Relaxed structures from a DFT study of CH2CCH2 adsorbed on Co(0001)

They can include metastable forms and reference structures, such as a clean host or a free molecule. Learned potentials proposed many of the starting structures, and made any amorphous part.

A slab (C3Co64H4, net moment 102.7 μB), relaxed in rev-vdW-DF2 with the first 32 atoms held:
71
Lattice="9.913 0 0 -4.9565 8.5849 0 0 0 22.5" pbc="T T F"
Co 0 1.431 6
Co 2.478 1.431 6
Co 4.957 1.431 6
Co 7.435 1.431 6
Co -1.239 3.577 6
Co 1.239 3.577 6
Co 3.717 3.577 6
Co 6.196 3.577 6
Co -2.478 5.723 6
Co 0 5.723 6
Co 2.478 5.723 6
Co 4.957 5.723 6
Co -3.717 7.87 6
Co -1.239 7.87 6
Co 1.239 7.87 6
Co 3.717 7.87 6
Co 1.239 0.715 8.001
Co 3.717 0.715 8.001
Co 6.196 0.715 8.001
Co 8.674 0.715 8.001
Co 0 2.862 8.001
Co 2.478 2.862 8.001
Co 4.957 2.862 8.001
Co 7.435 2.862 8.001
Co -1.239 5.008 8.001
Co 1.239 5.008 8.001
Co 3.717 5.008 8.001
Co 6.196 5.008 8.001
Co -2.478 7.154 8.001
Co 0 7.154 8.001
Co 2.478 7.154 8.001
Co 4.957 7.154 8.001
Co 0.003 1.424 10.037
Co 2.486 1.421 10.035
Co 4.962 1.431 10.04
Co 7.442 1.43 10.035
Co -1.229 3.575 10.034
Co 1.247 3.567 10.015
Co 3.721 3.59 10.049
Co 6.204 3.576 10.036
Co -2.473 5.721 10.04
Co 0.011 5.728 10.047
Co 4.951 5.714 10.039
Co -3.709 7.867 10.036
Co 3.721 7.862 10.026
Co 2.489 5.712 10.051
Co -1.228 7.862 10.05
Co 1.244 7.862 10.051
Co 1.242 0.713 11.98
Co 3.719 0.724 11.981
Co 6.202 0.742 11.979
Co 8.677 0.716 11.968
Co 2.48 2.839 11.955
Co -0.001 2.856 11.974
Co 4.957 2.868 11.972
Co 7.442 2.867 11.975
Co 1.206 4.937 12.007
Co -1.241 5.003 11.976
Co 6.194 5.008 11.977
Co -2.472 7.151 11.98
Co 0.008 7.177 12.027
Co 2.466 7.186 12.011
Co 4.973 7.162 11.96
Co 3.732 5.031 12.078
C 2.108 5.705 13.501
C 1.522 6.998 13.795
H 0.402 6.998 13.92
C 3.325 5.172 14.06
H 3.311 4.14 14.428
H 1.963 7.64 14.573
H 3.942 5.843 14.675

A slab (C3Co64H4, net moment 103.3 μB), relaxed in rev-vdW-DF2 with the first 32 atoms held:
71
Lattice="9.913 0 0 -4.9565 8.5849 0 0 0 22.5" pbc="T T F"
Co 0 1.431 6
Co 2.478 1.431 6
Co 4.957 1.431 6
Co 7.435 1.431 6
Co -1.239 3.577 6
Co 1.239 3.577 6
Co 3.717 3.577 6
Co 6.196 3.577 6
Co -2.478 5.723 6
Co 0 5.723 6
Co 2.478 5.723 6
Co 4.957 5.723 6
Co -3.717 7.87 6
Co -1.239 7.87 6
Co 1.239 7.87 6
Co 3.717 7.87 6
Co 1.239 0.715 8.001
Co 3.717 0.715 8.001
Co 6.196 0.715 8.001
Co 8.674 0.715 8.001
Co 0 2.862 8.001
Co 2.478 2.862 8.001
Co 4.957 2.862 8.001
Co 7.435 2.862 8.001
Co -1.239 5.008 8.001
Co 1.239 5.008 8.001
Co 3.717 5.008 8.001
Co 6.196 5.008 8.001
Co -2.478 7.154 8.001
Co 0 7.154 8.001
Co 2.478 7.154 8.001
Co 4.957 7.154 8.001
Co 0.005 1.426 10.033
Co 2.484 1.422 10.042
Co 4.961 1.428 10.037
Co 7.44 1.425 10.032
Co -1.236 3.58 10.035
Co 1.243 3.571 10.032
Co 3.717 3.577 10.027
Co 6.199 3.575 10.03
Co -2.47 5.72 10.04
Co 0.008 5.726 10.047
Co 4.959 5.723 10.034
Co -3.713 7.866 10.035
Co -1.228 7.866 10.043
Co 3.717 7.865 10.027
Co 2.475 5.727 10.055
Co 1.252 7.868 10.072
Co 1.238 0.708 11.979
Co 3.708 0.715 11.985
Co 8.679 0.706 11.963
Co 6.18 0.773 12.005
Co -0.013 2.834 11.964
Co 2.487 2.85 11.966
Co 4.949 2.888 11.961
Co 7.438 2.872 11.963
Co -1.247 5.011 11.993
Co 1.237 4.958 11.996
Co 3.732 5.006 11.971
Co 6.202 5.008 11.971
Co -2.499 7.152 11.97
Co 4.952 7.15 11.978
Co -0.005 7.145 12.069
Co 2.525 7.136 12.073
C 1.279 7.147 13.574
C 0.593 5.913 13.819
C 0.628 8.406 13.799
H 6.261 0.72 13.898
H 1.233 4.994 13.923
H -0.267 5.861 14.503
H -0.22 8.493 14.494

A slab (C3Co64H4, net moment 102.7 μB), relaxed in rev-vdW-DF2 with the first 32 atoms held:
71
Lattice="9.913 0 0 -4.9565 8.5849 0 0 0 22.5" pbc="T T F"
Co 0 1.431 6
Co 2.478 1.431 6
Co 4.957 1.431 6
Co 7.435 1.431 6
Co -1.239 3.577 6
Co 1.239 3.577 6
Co 3.717 3.577 6
Co 6.196 3.577 6
Co -2.478 5.723 6
Co 0 5.723 6
Co 2.478 5.723 6
Co 4.957 5.723 6
Co -3.717 7.87 6
Co -1.239 7.87 6
Co 1.239 7.87 6
Co 3.717 7.87 6
Co 1.239 0.715 8.001
Co 3.717 0.715 8.001
Co 6.196 0.715 8.001
Co 8.674 0.715 8.001
Co 0 2.862 8.001
Co 2.478 2.862 8.001
Co 4.957 2.862 8.001
Co 7.435 2.862 8.001
Co -1.239 5.008 8.001
Co 1.239 5.008 8.001
Co 3.717 5.008 8.001
Co 6.196 5.008 8.001
Co -2.478 7.154 8.001
Co 0 7.154 8.001
Co 2.478 7.154 8.001
Co 4.957 7.154 8.001
Co 0.004 1.428 10.039
Co 2.483 1.438 10.049
Co 4.965 1.426 10.04
Co 7.444 1.428 10.037
Co -1.23 3.579 10.035
Co 1.253 3.577 10.045
Co 6.205 3.575 10.036
Co -2.477 5.722 10.038
Co 0 5.727 10.018
Co 2.48 5.728 10.049
Co 4.959 5.72 10.025
Co -3.71 7.871 10.036
Co -1.238 7.875 10.036
Co 1.258 7.856 10.049
Co 3.711 7.859 10.04
Co 3.719 3.576 10.051
Co 1.242 0.72 11.979
Co 3.728 0.71 11.981
Co 6.204 0.708 11.972
Co 8.677 0.706 11.976
Co -0.004 2.859 11.974
Co 2.504 2.854 12.027
Co 4.987 2.85 11.98
Co 7.446 2.857 11.975
Co -1.242 5.007 11.977
Co 1.164 5.009 12.006
Co 3.744 4.979 12.006
Co 6.204 5.006 11.97
Co -2.477 7.155 11.981
Co -0.018 7.163 11.957
Co 4.977 7.159 11.959
Co 2.509 7.149 12.077
C 2.282 5.428 13.498
C 3.102 4.267 13.79
H 2.539 3.299 13.914
C 2.445 6.743 14.062
H 1.554 7.259 14.437
H 3.878 4.326 14.57
H 3.344 6.93 14.668

A slab (C3Co64H4, net moment 102.6 μB), relaxed in rev-vdW-DF2 with the first 32 atoms held:
71
Lattice="9.913 0 0 -4.9565 8.5849 0 0 0 22.5" pbc="T T F"
Co 0 1.431 6
Co 2.478 1.431 6
Co 4.957 1.431 6
Co 7.435 1.431 6
Co -1.239 3.577 6
Co 1.239 3.577 6
Co 3.717 3.577 6
Co 6.196 3.577 6
Co -2.478 5.723 6
Co 0 5.723 6
Co 2.478 5.723 6
Co 4.957 5.723 6
Co -3.717 7.87 6
Co -1.239 7.87 6
Co 1.239 7.87 6
Co 3.717 7.87 6
Co 1.239 0.715 8.001
Co 3.717 0.715 8.001
Co 6.196 0.715 8.001
Co 8.674 0.715 8.001
Co 0 2.862 8.001
Co 2.478 2.862 8.001
Co 4.957 2.862 8.001
Co 7.435 2.862 8.001
Co -1.239 5.008 8.001
Co 1.239 5.008 8.001
Co 3.717 5.008 8.001
Co 6.196 5.008 8.001
Co -2.478 7.154 8.001
Co 0 7.154 8.001
Co 2.478 7.154 8.001
Co 4.957 7.154 8.001
Co 0.012 1.427 10.047
Co 4.961 1.444 10.045
Co 7.446 1.431 10.03
Co -1.237 3.576 10.042
Co 1.249 3.573 10.036
Co 3.725 3.564 10.039
Co -2.479 5.716 10.041
Co 0.005 5.717 10.037
Co 2.482 5.721 10.032
Co 4.963 5.723 10.034
Co -3.709 7.877 10.047
Co -1.236 7.853 10.005
Co 1.241 7.865 10.033
Co 3.724 7.869 10.039
Co 2.488 1.42 10.053
Co 6.184 3.568 10.052
Co 1.23 0.732 12.032
Co 3.794 0.668 12.001
Co 6.226 0.701 11.959
Co 8.675 0.715 11.976
Co -0.018 2.882 11.973
Co 2.444 2.869 12.007
Co 7.43 2.862 11.975
Co -1.241 5.017 11.984
Co 1.243 5.014 11.97
Co 3.716 5.026 11.96
Co 6.191 5.012 11.982
Co -2.463 7.158 11.966
Co 0.007 7.151 11.975
Co 2.485 7.154 11.976
Co 4.964 7.163 11.977
Co 4.943 2.886 12.085
C 3.585 1.808 13.509
C 2.165 1.937 13.78
H 1.623 0.956 13.909
C 4.645 2.594 14.079
H 5.543 2.073 14.429
H 1.813 2.635 14.557
H 4.372 3.461 14.699

A slab (C3Co64H4, net moment 102.9 μB), relaxed in rev-vdW-DF2 with the first 32 atoms held:
71
Lattice="9.913 0 0 -4.9565 8.5849 0 0 0 22.5" pbc="T T F"
Co 0 1.431 6
Co 2.478 1.431 6
Co 4.957 1.431 6
Co 7.435 1.431 6
Co -1.239 3.577 6
Co 1.239 3.577 6
Co 3.717 3.577 6
Co 6.196 3.577 6
Co -2.478 5.723 6
Co 0 5.723 6
Co 2.478 5.723 6
Co 4.957 5.723 6
Co -3.717 7.87 6
Co -1.239 7.87 6
Co 1.239 7.87 6
Co 3.717 7.87 6
Co 1.239 0.715 8.001
Co 3.717 0.715 8.001
Co 6.196 0.715 8.001
Co 8.674 0.715 8.001
Co 0 2.862 8.001
Co 2.478 2.862 8.001
Co 4.957 2.862 8.001
Co 7.435 2.862 8.001
Co -1.239 5.008 8.001
Co 1.239 5.008 8.001
Co 3.717 5.008 8.001
Co 6.196 5.008 8.001
Co -2.478 7.154 8.001
Co 0 7.154 8.001
Co 2.478 7.154 8.001
Co 4.957 7.154 8.001
Co 0.003 1.433 10.029
Co 2.483 1.433 10.045
Co 4.962 1.425 10.034
Co 7.44 1.422 10.031
Co 1.242 3.575 10.036
Co 3.717 3.568 10.04
Co 6.199 3.573 10.034
Co -2.458 5.715 10.046
Co 2.484 5.721 10.028
Co 4.968 5.72 10.037
Co -3.711 7.866 10.035
Co -1.235 7.867 10.036
Co 1.243 7.863 10.031
Co 3.724 7.866 10.037
Co -1.226 3.586 10.055
Co 0 5.711 10.057
Co 1.24 0.699 11.971
Co 3.716 0.722 11.975
Co 6.194 0.707 11.971
Co 8.679 0.704 11.972
Co 7.421 2.822 11.954
Co 2.464 2.855 12.013
Co 4.947 2.855 11.969
Co 1.29 5.04 11.987
Co 3.748 5.009 11.964
Co 6.192 5.007 11.972
Co -2.476 7.164 11.977
Co -0.002 7.17 11.967
Co 2.484 7.162 11.968
Co 4.961 7.155 11.979
Co -0.009 2.818 12.056
Co -1.279 5.042 12.091
C -0.556 3.791 13.557
C 0.89 3.854 13.654
H 1.304 4.927 13.784
H 7.295 4.064 14.21
C -1.604 4.479 14.161
H 1.405 3.226 14.395
H -1.381 5.223 14.936
